Relaxed point defects in Hf3ZnC2 (P63/mmc)

Each is one defect in a periodic cell, named by the atoms that it adds and removes. Nearby atoms may have rearranged, and its site needn't be the most stable one. Unless it was free, the lattice is the bulk crystal's, which may come from another functional.

One interstitial He atom (C28HeHf42Zn14), relaxed in r2SCAN with the lattice free:
85
Lattice="8.2132 -2.835 0.0001 1.6368 -8.522 -0.0002 -0.0004 -0.0005 -19.4332" pbc="T T T"
Hf 4.918 -8.535 -19.422
Hf 8.218 -8.533 -19.415
Hf 3.283 -5.697 -19.416
Hf 6.574 -5.69 -19.416
Hf 1.646 -2.854 -19.422
Hf 4.932 -2.852 -19.412
C 8.212 -10.426 -18.036
C 3.285 -7.589 -18.04
C 6.568 -7.588 -18.031
C 1.643 -4.748 -18.026
C 4.93 -4.748 -18.028
C 8.214 -4.745 -18.039
C 3.292 -1.906 -18.037
Hf 1.644 -6.65 -16.854
Hf 6.578 -3.796 -16.856
Hf 1.642 -0.961 -16.866
Hf 6.567 -9.481 -16.846
Hf 4.927 -6.64 -16.845
Hf 8.215 -6.638 -16.846
Hf 3.285 -3.8 -16.842
Zn 4.874 -8.551 -14.567
Zn 8.236 -8.54 -14.567
Zn 3.266 -5.701 -14.567
Zn 6.58 -5.676 -14.567
Zn 4.95 -2.874 -14.567
Zn 1.647 -2.805 -14.566
Zn 0.026 -0.027 -14.566
Hf 6.567 -9.481 -12.288
Hf 1.644 -6.649 -12.279
Hf 4.927 -6.64 -12.288
Hf 8.215 -6.637 -12.287
Hf 3.285 -3.799 -12.292
Hf 6.578 -3.796 -12.277
Hf 1.642 -0.961 -12.267
C 8.212 -10.426 -11.098
C 3.285 -7.589 -11.093
C 6.568 -7.587 -11.103
C 1.643 -4.747 -11.108
C 4.93 -4.747 -11.105
C 8.214 -4.745 -11.094
C 3.292 -1.906 -11.096
Hf 4.917 -8.536 -9.711
Hf 8.218 -8.532 -9.718
Hf 3.282 -5.697 -9.717
Hf 6.574 -5.69 -9.717
Hf 1.645 -2.854 -9.711
Hf 4.932 -2.852 -9.721
Hf 0.008 -0.02 -9.68
C 3.29 -3.797 -8.354
C 6.579 -9.484 -8.325
C 1.644 -6.653 -8.338
C 4.913 -6.643 -8.336
C 8.212 -6.629 -8.345
C 6.597 -3.798 -8.293
C 1.627 -0.961 -8.274
Hf 6.548 -7.584 -7.175
Hf 1.66 -4.762 -7.164
Hf 4.926 -4.724 -7.176
Hf 8.188 -10.416 -7.135
Hf 3.299 -7.556 -7.099
Hf 8.225 -4.832 -7.108
Hf 3.296 -1.915 -7.146
Zn 5.086 -8.66 -4.85
Zn 8.167 -7.47 -4.85
Zn 3.466 -5.374 -4.85
He 8.063 -4.168 -4.949
Zn 1.444 -6.753 -4.85
Zn 6.03 -5.987 -4.85
Zn 2.02 -3.018 -4.849
Zn 4.884 -2.913 -4.85
Hf 8.19 -10.418 -2.566
Hf 3.298 -7.557 -2.603
Hf 8.225 -4.83 -2.591
Hf 3.296 -1.913 -2.553
Hf 6.549 -7.583 -2.525
Hf 1.662 -4.762 -2.536
Hf 4.928 -4.724 -2.524
C 6.579 -9.483 -1.376
C 1.644 -6.652 -1.363
C 4.913 -6.642 -1.364
C 8.213 -6.627 -1.355
C 6.597 -3.798 -1.405
C 1.628 -0.961 -1.424
C 3.291 -3.796 -1.347
Hf 0.009 -0.019 -0.019
